Relaxed structures: Pnma BaSi2O5(100) on P212121 BaSiO3(001)

3 cells of BaSi2O5(100) on 4 of BaSiO3(001), with [001] along [100]; the film is strained by −0.2% and −2.9% in the plane and +1.3% along its normal. The learned potential PET-MAD placed the film on the substrate, for up to three pairs of terminations. DFT then relaxed up to 6 Å on each side of the interface, with the rest of the substrate held and the rest of the film rigid, and the same atoms of each slab alone.

The interface (42 Ba, 162 O and 60 Si atoms), relaxed in r2SCAN+rVV10:
264
Lattice="4.5694 0 0 0 22.3061 0 0 0 50.4" pbc="T T F"
O 3.473 2.272 6.513
O 3.473 7.848 6.513
O 3.473 13.425 6.513
O 3.473 19.001 6.513
Ba 1.258 3.793 6.803
Ba 1.258 9.37 6.803
Ba 1.258 14.946 6.803
Ba 1.258 20.523 6.803
O 3.467 5.154 7.3
O 3.467 10.731 7.3
O 3.467 16.308 7.3
O 3.467 21.884 7.3
Si 3.771 1.128 7.569
Si 3.771 6.704 7.569
Si 3.771 12.281 7.569
Si 3.771 17.857 7.569
O 0.84 1.173 7.95
O 0.84 6.749 7.95
O 0.84 12.326 7.95
O 0.84 17.902 7.95
O 3.126 1.515 9.079
O 3.126 7.092 9.079
O 3.126 12.668 9.079
O 3.126 18.245 9.079
Si 1.502 1.656 9.398
Si 1.502 7.233 9.398
Si 1.502 12.809 9.398
Si 1.502 18.386 9.398
O 1.205 3.227 9.587
O 1.205 8.803 9.587
O 1.205 14.38 9.587
O 1.205 19.956 9.587
Ba 3.545 4.535 10.253
Ba 3.545 10.111 10.253
Ba 3.545 15.688 10.253
Ba 3.545 21.264 10.253
O 1.159 0.664 10.602
O 1.159 6.241 10.602
O 1.159 11.817 10.602
O 1.159 17.394 10.602
O 3.412 3.43 12.637
O 3.412 9.006 12.637
O 3.412 14.583 12.637
O 3.412 20.159 12.637
Ba 1.054 1.756 12.96
Ba 1.054 7.333 12.96
Ba 1.054 12.909 12.96
Ba 1.054 18.486 12.96
O 3.398 0.448 13.547
O 3.398 6.024 13.547
O 3.398 11.601 13.547
O 3.398 17.177 13.547
Si 3.098 4.471 13.81
Si 3.098 10.048 13.81
Si 3.098 15.624 13.81
Si 3.098 21.201 13.81
O 1.476 4.358 14.179
O 1.476 9.934 14.179
O 1.476 15.511 14.179
O 1.476 21.087 14.179
O 3.761 4.007 15.268
O 3.761 9.584 15.268
O 3.761 15.16 15.268
O 3.761 20.737 15.268
Si 0.814 3.893 15.637
Si 0.814 9.47 15.637
Si 0.814 15.046 15.637
Si 0.814 20.623 15.637
O 1.114 2.341 15.9
O 1.114 7.917 15.9
O 1.114 13.494 15.9
O 1.114 19.07 15.9
Ba 3.339 1.032 16.488
Ba 3.339 6.609 16.488
Ba 3.339 12.185 16.488
Ba 3.339 17.762 16.488
O 1.127 4.935 16.811
O 1.127 10.512 16.811
O 1.127 16.088 16.811
O 1.127 21.665 16.811
O 3.445 7.738 18.829
O 3.488 13.376 18.828
O 3.394 18.804 18.843
O 3.483 2.279 18.898
Ba 1.26 9.399 19.09
Ba 1.267 20.592 19.123
Ba 1.255 3.845 19.213
Ba 1.271 15.049 19.244
O 3.493 21.928 19.375
O 3.482 10.725 19.616
Si 3.781 1.089 19.932
O 3.5 5.189 19.873
Si 3.812 12.266 19.928
Si 3.784 6.754 20.043
O 3.515 16.328 20.032
Si 3.751 17.917 20.123
O 0.875 12.316 20.247
O 0.834 1.166 20.325
O 0.831 6.968 20.376
O 0.788 18.209 20.442
O 3.114 1.33 21.436
O 3.155 12.637 21.413
O 3.116 7.27 21.483
O 3.072 18.519 21.517
Si 1.506 1.488 21.809
Si 1.512 12.665 21.755
Si 1.49 7.217 21.896
Si 1.485 18.317 21.943
O 1.18 14.186 22.078
O 1.234 3.015 22.258
O 1.18 8.71 22.379
Ba 3.523 10.01 22.451
O 1.267 16.936 22.729
Ba 3.51 4.676 22.774
O 1.216 5.967 22.826
O 1.219 11.49 22.78
Ba 3.499 15.331 22.765
O 1.094 19.608 22.806
O 1.152 0.421 22.947
Ba 3.465 21.145 23.206
Ba 0.978 2.257 24.918
Ba 1.214 10.047 25.052
Ba 0.954 17.855 25.068
O 3.648 8.554 25.24
O 3.649 11.487 25.324
O 3.418 19.431 25.336
O 3.468 0.66 25.35
O 3.361 3.791 25.364
O 3.384 16.284 25.394
O 2.691 6.242 26.098
O 2.709 13.841 26.091
Si 3.18 7.734 26.505
Si 3.145 12.341 26.545
Si 2.866 4.708 26.571
Si 2.881 15.371 26.592
Si 3.006 0.328 26.82
Si 3.05 19.776 26.829
O 2.268 21.191 26.971
O 1.401 4.153 27.054
O 1.415 15.919 27.081
O 1.904 8.531 27.173
O 1.814 11.601 27.158
O 1.86 1.376 27.335
O 2 18.689 27.452
O 4.18 7.562 27.804
O 4.094 12.5 27.882
O 4.264 19.838 27.903
O 4.132 0.313 27.989
O 3.69 4.739 27.989
O 3.703 15.33 28.012
Si 0.819 8.498 28.388
Si 0.773 11.581 28.408
Si 0.576 4.18 28.459
O 0.234 10.032 28.489
Si 0.577 15.923 28.478
Si 0.82 1.146 28.578
Si 0.866 18.958 28.597
O 0.276 2.635 28.93
O 0.257 17.481 28.898
O 1.151 4.924 29.729
O 1.312 7.992 29.802
O 1.291 12.092 29.811
O 1.153 15.205 29.762
O 1.366 0.467 29.89
O 1.344 19.628 29.939
Ba 3.408 6.325 30.415
Ba 3.408 13.76 30.415
Ba 3.408 21.195 30.415
Ba 1.363 2.607 31.578
Ba 1.363 10.042 31.578
Ba 1.363 17.478 31.578
O 3.451 1.025 32.182
O 3.454 4.189 32.181
O 3.451 8.46 32.182
O 3.454 11.625 32.181
O 3.451 15.895 32.182
O 3.454 19.06 32.181
O 4.569 6.325 33.191
O 4.569 13.76 33.191
O 4.569 21.195 33.191
Si 4.04 0.401 33.508
Si 4.043 4.812 33.507
Si 4.04 7.836 33.508
Si 4.043 12.247 33.507
Si 4.04 15.272 33.508
Si 4.043 19.683 33.507
O 0.788 1.212 34.023
O 0.792 4.002 34.019
O 0.788 8.647 34.023
O 0.792 11.438 34.019
O 0.788 16.082 34.023
O 0.792 18.873 34.019
O 3.074 0.282 34.819
O 3.073 4.931 34.817
O 3.074 7.718 34.819
O 3.073 12.366 34.817
O 3.074 15.153 34.819
O 3.073 19.801 34.817
Si 1.757 1.094 35.332
Si 1.757 4.119 35.331
Si 1.757 8.53 35.332
Si 1.757 11.554 35.331
Si 1.757 15.965 35.332
Si 1.757 18.989 35.331
O 2.285 2.607 35.647
O 2.285 10.042 35.647
O 2.285 17.477 35.647
O 1.17 0.472 36.66
O 1.166 4.741 36.657
O 1.17 7.908 36.66
O 1.166 12.177 36.657
O 1.17 15.343 36.66
O 1.166 19.612 36.657
Ba 3.648 6.325 37.262
Ba 3.648 13.76 37.262
Ba 3.648 21.195 37.262
Ba 1.123 2.607 38.424
Ba 1.123 10.043 38.424
Ba 1.123 17.478 38.424
O 3.602 1.027 39.028
O 3.602 4.188 39.027
O 3.602 8.462 39.028
O 3.602 11.623 39.027
O 3.602 15.898 39.028
O 3.602 19.058 39.027
O 2.505 6.325 40.042
O 2.505 13.76 40.042
O 2.505 21.195 40.042
Si 3.016 0.41 40.354
Si 3.019 4.806 40.355
Si 3.016 7.845 40.354
Si 3.019 12.241 40.355
Si 3.016 15.281 40.354
Si 3.019 19.677 40.355
O 1.705 1.22 40.88
O 1.712 3.993 40.885
O 1.705 8.656 40.88
O 1.712 11.428 40.885
O 1.705 16.091 40.88
O 1.712 18.864 40.885
O 3.987 0.308 41.662
O 3.994 4.912 41.659
O 3.987 7.744 41.662
O 3.994 12.347 41.659
O 3.987 15.179 41.662
O 3.994 19.783 41.659
Si 0.752 1.109 42.21
Si 0.754 4.109 42.212
Si 0.752 8.544 42.21
Si 0.754 11.544 42.212
Si 0.752 15.979 42.21
Si 0.754 18.979 42.212
O 0.231 2.609 42.51
O 0.231 10.044 42.51
O 0.231 17.48 42.51
O 1.29 0.351 43.48
O 1.29 4.866 43.484
O 1.29 7.786 43.48
O 1.29 12.301 43.484
O 1.29 15.222 43.48
O 1.29 19.737 43.484
Ba 3.375 6.328 43.865
Ba 3.375 13.763 43.865
Ba 3.375 21.198 43.865

The strained slab of Pnma BaSi2O5(100) alone (18 Ba, 90 O and 36 Si atoms), relaxed in r2SCAN+rVV10:
144
Lattice="4.5694 0 0 0 22.3061 0 0 0 32" pbc="T T F"
Ba 1.062 2.606 6.574
Ba 1.062 10.041 6.574
Ba 1.062 17.477 6.574
O 3.547 1.143 6.943
O 3.547 4.069 6.943
O 3.547 8.578 6.943
O 3.547 11.504 6.943
O 3.547 16.013 6.943
O 3.547 18.939 6.943
O 2.474 6.323 7.911
O 2.474 13.759 7.911
O 2.474 21.194 7.911
Si 3.006 0.385 8.215
Si 3.005 4.826 8.215
Si 3.006 7.821 8.215
Si 3.005 12.261 8.215
Si 3.006 15.256 8.215
Si 3.005 19.697 8.215
O 1.679 1.197 8.764
O 1.678 4.015 8.764
O 1.679 8.632 8.764
O 1.678 11.45 8.764
O 1.679 16.067 8.764
O 1.678 18.886 8.764
O 3.962 0.277 9.539
O 3.961 4.934 9.54
O 3.962 7.712 9.539
O 3.961 12.37 9.54
O 3.962 15.147 9.539
O 3.961 19.805 9.54
Si 0.705 1.082 10.07
Si 0.704 4.129 10.071
Si 0.705 8.517 10.07
Si 0.704 11.565 10.071
Si 0.705 15.952 10.07
Si 0.704 19 10.071
O 0.2 2.605 10.386
O 0.2 10.041 10.386
O 0.2 17.476 10.386
O 1.28 0.442 11.392
O 1.28 4.769 11.393
O 1.28 7.877 11.392
O 1.28 12.204 11.393
O 1.28 15.313 11.392
O 1.28 19.639 11.393
Ba 3.401 6.323 11.991
Ba 3.401 13.758 11.991
Ba 3.401 21.193 11.991
Ba 1.356 2.605 13.153
Ba 1.356 10.04 13.153
Ba 1.356 17.476 13.153
O 3.445 1.023 13.758
O 3.447 4.187 13.756
O 3.445 8.458 13.758
O 3.447 11.623 13.756
O 3.445 15.893 13.758
O 3.447 19.058 13.756
O 4.562 6.323 14.766
O 4.562 13.758 14.766
O 4.562 21.193 14.766
Si 4.034 0.399 15.084
Si 4.036 4.81 15.083
Si 4.034 7.834 15.084
Si 4.036 12.245 15.083
Si 4.034 15.27 15.084
Si 4.036 19.681 15.083
O 0.782 1.21 15.598
O 0.785 4 15.595
O 0.782 8.645 15.598
O 0.785 11.436 15.595
O 0.782 16.08 15.598
O 0.785 18.871 15.595
O 3.068 0.28 16.395
O 3.067 4.928 16.392
O 3.068 7.716 16.395
O 3.067 12.364 16.392
O 3.068 15.151 16.395
O 3.067 19.799 16.392
Si 1.751 1.092 16.908
Si 1.751 4.117 16.907
Si 1.751 8.528 16.908
Si 1.751 11.552 16.907
Si 1.751 15.963 16.908
Si 1.751 18.988 16.907
O 2.278 2.605 17.223
O 2.278 10.04 17.223
O 2.278 17.475 17.223
O 1.163 0.47 18.235
O 1.159 4.739 18.232
O 1.163 7.906 18.235
O 1.159 12.175 18.232
O 1.163 15.341 18.235
O 1.159 19.61 18.232
Ba 3.641 6.323 18.838
Ba 3.641 13.758 18.838
Ba 3.641 21.194 18.838
Ba 1.117 2.605 20
Ba 1.117 10.041 20
Ba 1.117 17.476 20
O 3.596 1.025 20.604
O 3.595 4.186 20.602
O 3.596 8.46 20.604
O 3.595 11.621 20.602
O 3.596 15.896 20.604
O 3.595 19.056 20.602
O 2.498 6.323 21.618
O 2.498 13.758 21.618
O 2.498 21.193 21.618
Si 3.009 0.408 21.93
Si 3.013 4.804 21.93
Si 3.009 7.843 21.93
Si 3.013 12.239 21.93
Si 3.009 15.279 21.93
Si 3.013 19.674 21.93
O 1.698 1.218 22.455
O 1.706 3.991 22.461
O 1.698 8.654 22.455
O 1.706 11.426 22.461
O 1.698 16.089 22.455
O 1.706 18.862 22.461
O 3.981 0.306 23.238
O 3.988 4.91 23.235
O 3.981 7.742 23.238
O 3.988 12.345 23.235
O 3.981 15.177 23.238
O 3.988 19.781 23.235
Si 0.746 1.107 23.785
Si 0.748 4.107 23.787
Si 0.746 8.542 23.785
Si 0.748 11.542 23.787
Si 0.746 15.977 23.785
Si 0.748 18.977 23.787
O 0.225 2.607 24.086
O 0.225 10.043 24.086
O 0.225 17.478 24.086
O 1.283 0.349 25.055
O 1.283 4.864 25.059
O 1.283 7.784 25.055
O 1.283 12.299 25.059
O 1.283 15.22 25.055
O 1.283 19.735 25.059
Ba 3.369 6.326 25.441
Ba 3.369 13.761 25.441
Ba 3.369 21.196 25.441
